Relaxed structures from a DFT study of CH2C(C)CH2O adsorbed on Ru(10-15)

They can include metastable forms and reference structures, such as a clean host or a free molecule. Learned potentials proposed many of the starting structures, and made any amorphous part.

A slab (C4H4ORu80), relaxed in rev-vdW-DF2 with the first 40 atoms held:
89
Lattice="12.5651 0 0 -1.1695 10.7792 0 0 0 22.5" pbc="T T F"
Ru 6.883 0.747 6
Ru 6.591 3.442 6
Ru 6.299 6.136 6
Ru 6.006 8.831 6
Ru 0.308 0.034 6.134
Ru 0.016 2.728 6.134
Ru -0.276 5.423 6.134
Ru -0.569 8.118 6.134
Ru 4.544 1.856 6.804
Ru 4.252 4.551 6.804
Ru 3.96 7.246 6.804
Ru 3.667 9.941 6.804
Ru 10.535 1.143 6.937
Ru 10.242 3.838 6.937
Ru 9.95 6.533 6.937
Ru 9.657 9.227 6.937
Ru 2.498 0.271 7.607
Ru 2.205 2.966 7.607
Ru 1.913 5.661 7.607
Ru 1.621 8.355 7.607
Ru 8.196 2.252 7.741
Ru 7.903 4.947 7.741
Ru 7.611 7.642 7.741
Ru 7.318 10.337 7.741
Ru 0.159 1.381 8.411
Ru -0.134 4.075 8.411
Ru -0.426 6.77 8.411
Ru -0.718 9.465 8.411
Ru 6.149 0.667 8.544
Ru 5.857 3.362 8.544
Ru 5.564 6.057 8.544
Ru 5.272 8.752 8.544
Ru 10.385 2.49 9.214
Ru 10.092 5.185 9.214
Ru 9.8 7.88 9.214
Ru 9.508 10.574 9.214
Ru 3.81 1.777 9.348
Ru 3.518 4.471 9.348
Ru 3.225 7.166 9.348
Ru 2.933 9.861 9.348
Ru 8.347 0.91 10.007
Ru 8.054 3.605 10.014
Ru 7.745 6.29 9.999
Ru 7.46 8.995 10.01
Ru 1.762 0.191 10.12
Ru 1.478 2.882 10.114
Ru 1.182 5.587 10.113
Ru 0.889 8.269 10.119
Ru 5.996 2.009 10.798
Ru 5.715 4.719 10.806
Ru 5.427 7.399 10.804
Ru 5.115 10.107 10.796
Ru 11.966 1.298 10.947
Ru 11.686 3.997 10.943
Ru 11.421 6.682 10.944
Ru 11.098 9.362 10.957
Ru 3.927 0.43 11.639
Ru 3.642 3.116 11.646
Ru 3.344 5.815 11.64
Ru 3.057 8.518 11.643
Ru 9.623 2.414 11.731
Ru 9.057 7.859 11.709
Ru 8.746 10.495 11.73
Ru 9.377 5.068 11.761
Ru 1.565 1.532 12.331
Ru 1.31 4.227 12.317
Ru 1.004 6.925 12.347
Ru 0.7 9.606 12.34
Ru 7.558 0.823 12.472
Ru 7.238 3.483 12.48
Ru 6.646 8.939 12.476
Ru 6.958 6.215 12.592
Ru 11.884 2.631 13.098
Ru 11.703 5.302 13.128
Ru 11.02 10.735 13.095
Ru 5.314 1.941 13.236
Ru 5.028 4.636 13.236
C 8.91 6.474 13.191
Ru 4.73 7.335 13.231
Ru 11.284 8.078 13.17
Ru 4.434 10.033 13.234
C 9.677 6.761 14.393
H 9.122 8.861 14.579
C 9.886 8.116 14.831
O 11.127 4.817 14.894
C 10.033 5.609 15.338
H 9.136 4.966 15.436
H 10.37 8.253 15.804
H 10.291 6.011 16.334

A slab (C4H4ORu80), relaxed in rev-vdW-DF2 with the first 40 atoms held:
89
Lattice="12.5651 0 0 -1.1695 10.7792 0 0 0 22.5" pbc="T T F"
Ru 6.883 0.747 6
Ru 6.591 3.442 6
Ru 6.299 6.136 6
Ru 6.006 8.831 6
Ru 0.308 0.034 6.134
Ru 0.016 2.728 6.134
Ru -0.276 5.423 6.134
Ru -0.569 8.118 6.134
Ru 4.544 1.856 6.804
Ru 4.252 4.551 6.804
Ru 3.96 7.246 6.804
Ru 3.667 9.941 6.804
Ru 10.535 1.143 6.937
Ru 10.242 3.838 6.937
Ru 9.95 6.533 6.937
Ru 9.657 9.227 6.937
Ru 2.498 0.271 7.607
Ru 2.205 2.966 7.607
Ru 1.913 5.661 7.607
Ru 1.621 8.355 7.607
Ru 8.196 2.252 7.741
Ru 7.903 4.947 7.741
Ru 7.611 7.642 7.741
Ru 7.318 10.337 7.741
Ru 0.159 1.381 8.411
Ru -0.134 4.075 8.411
Ru -0.426 6.77 8.411
Ru -0.718 9.465 8.411
Ru 6.149 0.667 8.544
Ru 5.857 3.362 8.544
Ru 5.564 6.057 8.544
Ru 5.272 8.752 8.544
Ru 10.385 2.49 9.214
Ru 10.092 5.185 9.214
Ru 9.8 7.88 9.214
Ru 9.508 10.574 9.214
Ru 3.81 1.777 9.348
Ru 3.518 4.471 9.348
Ru 3.225 7.166 9.348
Ru 2.933 9.861 9.348
Ru 8.35 0.902 10.009
Ru 8.052 3.598 10.003
Ru 7.759 6.295 10.004
Ru 7.47 8.986 10.012
Ru 1.758 0.2 10.122
Ru 1.472 2.872 10.106
Ru 1.186 5.582 10.114
Ru 0.897 8.278 10.118
Ru 6.002 2.004 10.799
Ru 5.707 4.704 10.792
Ru 5.419 7.402 10.799
Ru 5.121 10.105 10.799
Ru 11.697 3.999 10.933
Ru 11.416 6.698 10.917
Ru 11.097 9.377 10.943
Ru 11.961 1.309 10.973
Ru 3.925 0.428 11.636
Ru 3.331 5.823 11.638
Ru 3.059 8.51 11.645
Ru 9.62 2.401 11.722
Ru 3.627 3.112 11.653
Ru 8.747 10.487 11.741
Ru 9.337 5.12 11.782
Ru 9.055 7.79 11.783
Ru 1.537 1.542 12.348
Ru 1.361 4.208 12.298
Ru 0.999 6.929 12.336
Ru 0.735 9.634 12.322
Ru 7.563 0.816 12.473
Ru 7.23 3.47 12.465
Ru 6.937 6.192 12.505
Ru 6.65 8.923 12.472
Ru 11.829 2.726 13.13
Ru 11.672 5.346 13.092
Ru 11.286 8.052 13.105
Ru 11.03 10.7 13.093
Ru 5.309 1.937 13.228
Ru 4.984 4.605 13.231
Ru 4.688 7.341 13.234
Ru 4.437 10.024 13.23
C 9.893 6.487 13.368
C 9.023 5.7 14.194
C 7.687 6.173 14.543
O 10.916 4.141 14.554
H 7.655 7.231 14.837
H 8.926 3.654 14.935
C 9.607 4.525 14.974
H 7.14 5.534 15.251
H 9.686 4.845 16.033

A slab (C4H4ORu80), relaxed in rev-vdW-DF2 with the first 40 atoms held:
89
Lattice="12.5651 0 0 -1.1695 10.7792 0 0 0 22.5" pbc="T T F"
Ru 6.883 0.747 6
Ru 6.591 3.442 6
Ru 6.299 6.136 6
Ru 6.006 8.831 6
Ru 0.308 0.034 6.134
Ru 0.016 2.728 6.134
Ru -0.276 5.423 6.134
Ru -0.569 8.118 6.134
Ru 4.544 1.856 6.804
Ru 4.252 4.551 6.804
Ru 3.96 7.246 6.804
Ru 3.667 9.941 6.804
Ru 10.535 1.143 6.937
Ru 10.242 3.838 6.937
Ru 9.95 6.533 6.937
Ru 9.657 9.227 6.937
Ru 2.498 0.271 7.607
Ru 2.205 2.966 7.607
Ru 1.913 5.661 7.607
Ru 1.621 8.355 7.607
Ru 8.196 2.252 7.741
Ru 7.903 4.947 7.741
Ru 7.611 7.642 7.741
Ru 7.318 10.337 7.741
Ru 0.159 1.381 8.411
Ru -0.134 4.075 8.411
Ru -0.426 6.77 8.411
Ru -0.718 9.465 8.411
Ru 6.149 0.667 8.544
Ru 5.857 3.362 8.544
Ru 5.564 6.057 8.544
Ru 5.272 8.752 8.544
Ru 10.385 2.49 9.214
Ru 10.092 5.185 9.214
Ru 9.8 7.88 9.214
Ru 9.508 10.574 9.214
Ru 3.81 1.777 9.348
Ru 3.518 4.471 9.348
Ru 3.225 7.166 9.348
Ru 2.933 9.861 9.348
Ru 8.349 0.9 10.008
Ru 8.046 3.59 10.014
Ru 7.743 6.296 9.995
Ru 7.469 8.983 10.015
Ru 1.759 0.195 10.124
Ru 1.476 2.879 10.114
Ru 1.184 5.584 10.112
Ru 0.889 8.273 10.12
Ru 5.994 2.003 10.797
Ru 5.715 4.717 10.805
Ru 5.427 7.399 10.802
Ru 5.116 10.105 10.8
Ru 11.689 4.003 10.947
Ru 11.415 6.705 10.929
Ru 11.963 1.312 10.968
Ru 11.089 9.374 10.955
Ru 3.93 0.424 11.637
Ru 3.641 3.111 11.647
Ru 3.344 5.815 11.642
Ru 3.059 8.515 11.643
Ru 9.624 2.405 11.722
Ru 9.368 5.044 11.698
Ru 8.752 10.482 11.737
Ru 9.068 7.83 11.768
Ru 1.548 1.547 12.341
Ru 1.341 4.22 12.31
Ru 1.003 6.914 12.337
Ru 0.698 9.617 12.347
Ru 7.559 0.818 12.473
Ru 7.234 3.478 12.477
Ru 6.649 8.933 12.48
Ru 6.96 6.191 12.595
Ru 11.868 2.698 13.137
Ru 11.638 5.33 13.124
Ru 11.386 8.038 13.138
Ru 11.01 10.746 13.104
Ru 5.315 1.932 13.235
Ru 5.023 4.628 13.236
C 8.902 6.357 13.195
Ru 4.737 7.327 13.232
Ru 4.436 10.023 13.235
C 9.81 6.262 14.325
O 11.154 4.247 14.735
H 9.062 4.291 14.852
C 10.3 7.52 14.9
H 9.55 8.321 14.979
C 9.935 4.924 15.102
H 10.938 7.426 15.789
H 9.967 5.108 16.19
